Relaxed structures: SrGeO3/CaSnO3 on SrTiO3(001)

Each layer is strained to the substrate's lattice, and an alloy is one ordered cell. In a superlattice, the layers' middles were held while the interfaces relaxed.

A superlattice of the two layers (Ca11Ge13O72Sn11Sr13), relaxed in r2SCAN:
120
Lattice="5.524 0 0 0 5.524 0 0 0 46.1767" pbc="T T T"
Ge 2.709 2.748 0.113
Sn 0.022 5.506 0.103
O 3.889 1.252 0.362
O 4.267 3.902 0.36
Ca 5.479 2.535 1.944
Ca 2.795 5.271 1.943
O 2.292 2.9 1.965
O 0.493 0.168 2.051
O 3.818 1.057 3.579
O 4.451 3.831 3.567
Sn 2.773 2.75 3.986
Sn 5.5 5.518 4.022
O 1.085 1.657 4.412
O 1.668 4.41 4.396
Ca 2.687 0.265 5.97
O 3.319 2.562 5.982
Ca 0.066 3.023 5.98
O 4.958 5.319 5.994
O 1.089 1.664 7.545
O 1.673 4.426 7.545
Sn 0 0 7.974
Sn 2.762 2.762 7.974
O 3.851 1.098 8.404
O 4.435 3.86 8.404
O 0.557 0.194 9.968
Ca 5.46 2.492 9.968
O 2.205 2.956 9.968
Ca 2.826 5.254 9.968
O 3.851 1.098 11.532
O 4.435 3.86 11.532
Sn 0 0 11.961
Sn 2.762 2.762 11.961
O 1.089 1.664 12.391
O 1.673 4.426 12.391
Ca 2.698 0.27 13.955
O 3.319 2.568 13.955
Ca 0.064 3.032 13.955
O 4.967 5.33 13.955
O 1.091 1.662 15.498
O 1.668 4.428 15.526
Sn 5.516 0.01 15.943
Sn 2.762 2.762 15.941
O 3.843 1.098 16.384
O 4.432 3.865 16.389
O 0.524 0.222 17.929
O 2.218 2.921 17.923
Ca 5.453 2.521 17.974
Ca 2.808 5.255 17.965
O 3.832 1.092 19.61
O 4.411 3.872 19.58
Sn 0.021 0.002 19.918
Sn 2.714 2.754 19.921
O 1.712 4.482 20.155
O 1.01 1.737 20.331
Sr 2.758 0.087 22.016
O 3.128 2.765 21.976
O 5.261 5.369 21.984
Ca 5.512 2.884 22.109
O 1.32 1.431 23.619
O 1.412 4.138 23.666
Ge 5.5 0.027 23.807
Ge 2.795 2.795 23.804
O 4.135 1.37 23.956
O 4.171 4.127 24.015
O 0.208 0.024 25.667
Sr 2.76 0.005 25.693
O 2.577 2.728 25.67
Sr 0.022 2.76 25.688
O 4.154 1.381 27.435
O 4.146 4.146 27.417
Ge 0.012 0.002 27.532
Ge 2.763 2.761 27.531
O 1.384 4.141 27.634
O 1.39 1.377 27.658
O 2.916 2.77 29.392
Sr 5.517 2.763 29.399
Sr 2.775 5.522 29.401
O 5.377 5.515 29.393
O 1.381 1.381 31.165
O 1.381 4.143 31.165
Ge 0 0 31.255
O 4.143 1.381 31.345
Ge 2.762 2.762 31.255
O 4.143 4.143 31.345
O 0.138 0 33.12
Sr 2.754 0 33.12
Sr 0.008 2.762 33.12
O 2.624 2.762 33.12
O 4.143 1.381 34.895
O 4.143 4.143 34.895
Ge 0 0 34.986
Ge 2.762 2.762 34.986
O 1.381 1.381 35.076
O 1.381 4.143 35.076
Sr 2.77 0 36.851
O 5.386 0 36.851
O 2.9 2.762 36.851
Sr 5.516 2.762 36.851
O 1.383 1.385 38.613
O 1.379 4.149 38.61
Ge 0.003 0.008 38.709
Ge 2.76 2.771 38.718
O 4.148 1.393 38.81
O 4.142 4.157 38.807
O 0.168 0.007 40.571
Sr 2.752 0.017 40.564
Sr 0.015 2.779 40.563
O 2.598 2.778 40.577
O 4.149 1.405 42.294
O 4.142 4.163 42.302
Ge 5.51 0.032 42.42
Ge 2.781 2.796 42.458
O 1.375 1.408 42.551
O 1.396 4.168 42.559
Sr 0.003 2.822 44.25
O 5.298 0.006 44.26
Sr 2.761 0.077 44.257
O 3.009 2.748 44.329
O 1.239 1.627 46.026
O 1.635 4.282 46.028
